Relaxed structures: P42/mnm IrO2(110) on P-3m1 MgCl2(0001)

4 cells of IrO2(110) on 7 of MgCl2(0001), with [001] along [1-100]; the film is strained by +0.1% and −0.9% in the plane and +0.5% along its normal. The learned potential PET-MAD placed the film on the substrate, for up to three pairs of terminations. DFT then relaxed up to 6 Å on each side of the interface, with the rest of the substrate held and the rest of the film rigid, and the same atoms of each slab alone.

The interface (56 Cl, 32 Ir, 28 Mg and 64 O atoms), relaxed in r2SCAN+rVV10:
180
Lattice="0 6.261 0 -12.6517 -3.1305 0 0 0 48" pbc="T T F"
Cl -10.848 -2.091 6.719
Cl -9.04 1.04 6.719
Cl -5.426 1.04 6.719
Cl -1.811 1.04 6.719
Cl -7.233 4.17 6.719
Cl -3.618 4.17 6.719
Cl -0.004 4.17 6.719
Mg -10.851 -0.005 8.097
Mg -7.236 -0.005 8.097
Mg -3.621 -0.005 8.097
Mg -9.043 3.126 8.097
Mg -5.429 3.126 8.097
Mg -1.814 3.126 8.097
Mg -0.006 6.256 8.097
Cl -9.042 -1.048 9.462
Cl -5.427 -1.048 9.462
Cl -10.849 2.082 9.462
Cl -7.234 2.082 9.462
Cl -3.62 2.082 9.462
Cl -0.005 2.082 9.462
Cl -1.812 5.213 9.462
Cl -10.844 -2.087 12.555
Cl -9.037 1.043 12.555
Cl -5.422 1.043 12.555
Cl -1.807 1.044 12.555
Cl -7.229 4.174 12.555
Cl -3.615 4.174 12.555
Cl 0 4.174 12.555
Mg -10.844 0 13.921
Mg -7.229 0 13.921
Mg -3.615 0 13.921
Mg 0 0 13.921
Mg -9.037 3.13 13.921
Mg -5.422 3.131 13.921
Mg -1.807 3.131 13.921
Cl -9.037 -1.044 15.287
Cl -5.422 -1.044 15.287
Cl -10.844 2.087 15.287
Cl -7.229 2.087 15.287
Cl -3.615 2.087 15.287
Cl 0 2.087 15.287
Cl -1.807 5.217 15.287
Cl -10.844 -2.087 18.4
Cl -9.037 1.043 18.4
Cl -5.422 1.043 18.4
Cl -1.807 1.044 18.4
Cl -7.229 4.174 18.4
Cl -3.615 4.174 18.4
Cl 0 4.174 18.4
Mg -10.844 0 19.766
Mg -7.229 0 19.766
Mg -3.615 0 19.766
Mg 0 0 19.766
Mg -9.037 3.13 19.766
Mg -5.422 3.131 19.766
Mg -1.807 3.131 19.766
Cl -9.037 -1.044 21.132
Cl -5.422 -1.044 21.132
Cl -10.844 2.087 21.132
Cl -7.229 2.087 21.132
Cl -3.615 2.087 21.132
Cl 0 2.087 21.132
Cl -1.807 5.217 21.132
Cl -10.85 -2.123 24.212
Cl -12.639 1.009 24.212
Cl -5.42 0.998 24.23
Cl -9.035 1.058 24.225
Cl -1.805 1.059 24.223
Cl -7.21 4.167 24.235
Cl -3.63 4.165 24.233
Mg -10.845 -0.017 25.566
Mg -7.234 -0.012 25.612
Mg -3.605 -0.012 25.607
Mg -12.646 3.114 25.566
Mg -9.029 3.115 25.621
Mg -5.419 3.105 25.582
Mg -1.809 3.115 25.619
Cl -9.066 -1.056 26.894
Cl -1.776 5.205 26.888
Cl -12.63 -1.064 27.003
Cl -10.861 2.067 27.008
Cl -7.195 2.07 26.961
Cl -3.642 2.07 26.965
Cl -5.418 -1.061 27.05
O -8.542 0.482 29.343
O -2.227 0.483 29.343
O -8.552 3.598 29.342
O -2.219 3.598 29.342
O -10.494 -1.09 30.484
Ir -8.545 -1.091 30.51
O -6.598 -1.092 30.49
O -10.492 2.039 30.501
Ir -8.545 2.039 30.515
O -6.598 2.039 30.488
O -4.167 2.04 30.494
Ir -2.22 2.039 30.515
O -0.273 2.039 30.497
O -4.168 5.17 30.493
Ir -2.22 5.17 30.509
O -0.271 5.17 30.48
Ir -11.707 -2.656 30.572
Ir -11.709 0.474 30.572
Ir -5.382 0.473 30.571
Ir -5.382 3.606 30.573
O -8.547 0.472 31.75
O -2.221 0.472 31.751
O -8.547 3.606 31.75
O -2.221 3.607 31.75
O -11.723 -2.657 32.484
O -11.722 0.473 32.484
O -5.397 0.474 32.483
O -5.397 3.603 32.484
Ir -11.715 -1.092 33.7
O -9.767 -1.091 33.693
O -7.336 -1.093 33.698
Ir -5.388 -1.092 33.7
Ir -8.551 0.473 33.694
Ir -2.225 0.473 33.695
Ir -11.713 2.038 33.7
O -9.766 2.04 33.692
O -7.336 2.038 33.696
Ir -5.388 2.038 33.7
O -3.44 2.039 33.692
O -1.01 2.038 33.697
Ir -8.551 3.604 33.695
Ir -2.225 3.604 33.694
O -3.441 5.17 33.693
O -1.01 5.168 33.698
O -11.713 -2.657 34.924
O -11.713 0.473 34.924
O -5.388 0.473 34.924
O -5.388 3.603 34.924
O -8.55 0.473 35.659
O -2.224 0.473 35.659
O -8.55 3.604 35.659
O -2.224 3.604 35.659
Ir -11.714 -2.655 36.892
O -10.495 -1.09 36.889
Ir -8.552 -1.092 36.888
O -6.609 -1.091 36.903
Ir -11.714 0.476 36.892
Ir -5.388 0.476 36.892
O -10.495 2.04 36.889
Ir -8.552 2.038 36.888
O -6.609 2.039 36.903
O -4.169 2.04 36.889
Ir -2.226 2.038 36.888
O -0.283 2.039 36.903
Ir -5.388 3.606 36.892
O -4.169 5.171 36.889
Ir -2.226 5.169 36.888
O -0.283 5.17 36.903
O -8.572 0.474 38.094
O -2.247 0.474 38.094
O -8.572 3.605 38.094
O -2.247 3.605 38.094
O -11.7 -2.653 38.841
O -11.7 0.477 38.841
O -5.375 0.477 38.841
O -5.375 3.608 38.841
Ir -8.538 0.478 40.014
Ir -2.212 0.478 40.014
Ir -8.538 3.608 40.014
Ir -2.212 3.608 40.014
Ir -11.701 -1.087 40.101
O -7.33 -1.088 40.13
Ir -5.375 -1.087 40.101
Ir -11.701 2.043 40.101
O -7.33 2.042 40.13
Ir -5.375 2.043 40.101
O -1.004 2.042 40.13
O -1.004 5.173 40.13
O -9.747 -1.089 40.151
O -9.747 2.041 40.151
O -3.421 2.042 40.151
O -3.421 5.172 40.151
O -11.719 -2.652 41.257
O -11.719 0.478 41.257
O -5.393 0.478 41.257
O -5.393 3.609 41.257

The strained slab of P42/mnm IrO2(110) alone (32 Ir and 64 O atoms), relaxed in r2SCAN+rVV10:
96
Lattice="0 6.261 0 -12.6517 -3.1305 0 0 0 25.6" pbc="T T F"
O -8.54 0.468 6.835
O -2.214 0.468 6.835
O -8.54 3.599 6.835
O -2.214 3.599 6.835
O -10.486 -1.097 7.997
Ir -8.537 -1.097 8.009
O -6.588 -1.097 7.992
O -10.486 2.034 7.997
Ir -8.537 2.033 8.008
O -6.588 2.033 7.992
O -4.16 2.034 7.997
Ir -2.211 2.033 8.009
O -0.262 2.033 7.992
O -4.16 5.164 7.997
Ir -2.211 5.164 8.008
O -0.262 5.164 7.992
Ir -11.699 -2.662 8.091
Ir -11.699 0.468 8.091
Ir -5.373 0.468 8.091
Ir -5.373 3.599 8.091
O -8.54 0.469 9.251
O -2.214 0.468 9.251
O -8.54 3.598 9.251
O -2.214 3.599 9.251
O -11.725 -2.663 9.999
O -11.725 0.467 9.999
O -5.399 0.467 9.999
O -5.399 3.598 9.999
Ir -11.711 -1.098 11.212
O -9.763 -1.097 11.198
O -7.333 -1.098 11.206
Ir -5.385 -1.098 11.212
Ir -8.548 0.468 11.199
Ir -2.222 0.468 11.199
Ir -11.711 2.032 11.212
O -9.763 2.034 11.198
O -7.333 2.032 11.206
Ir -5.385 2.032 11.212
O -3.438 2.034 11.198
O -1.007 2.032 11.206
Ir -8.547 3.599 11.199
Ir -2.221 3.598 11.199
O -3.437 5.164 11.198
O -1.007 5.163 11.206
O -11.71 -2.663 12.433
O -11.71 0.467 12.433
O -5.384 0.467 12.433
O -5.384 3.598 12.433
O -8.546 0.467 13.168
O -2.22 0.467 13.168
O -8.546 3.598 13.168
O -2.22 3.598 13.168
Ir -11.71 -2.66 14.401
O -10.491 -1.096 14.397
Ir -8.548 -1.098 14.396
O -6.605 -1.097 14.412
Ir -11.71 0.47 14.401
Ir -5.384 0.47 14.401
O -10.491 2.034 14.397
Ir -8.548 2.033 14.396
O -6.605 2.033 14.412
O -4.165 2.034 14.397
Ir -2.222 2.033 14.396
O -0.28 2.033 14.412
Ir -5.384 3.6 14.401
O -4.165 5.165 14.397
Ir -2.222 5.163 14.396
O -0.28 5.164 14.412
O -8.569 0.468 15.603
O -2.243 0.469 15.603
O -8.569 3.599 15.603
O -2.243 3.599 15.603
O -11.697 -2.659 16.35
O -11.697 0.471 16.35
O -5.371 0.471 16.35
O -5.371 3.602 16.35
Ir -8.534 0.472 17.523
Ir -2.208 0.472 17.523
Ir -8.534 3.602 17.523
Ir -2.208 3.602 17.523
Ir -11.697 -1.093 17.61
O -7.326 -1.094 17.639
Ir -5.372 -1.093 17.61
Ir -11.697 2.037 17.61
O -7.326 2.037 17.639
Ir -5.372 2.037 17.61
O -1 2.037 17.639
O -1 5.167 17.639
O -9.743 -1.095 17.66
O -9.743 2.036 17.66
O -3.417 2.036 17.66
O -3.417 5.166 17.66
O -11.715 -2.658 18.766
O -11.715 0.472 18.766
O -5.389 0.472 18.766
O -5.389 3.603 18.766
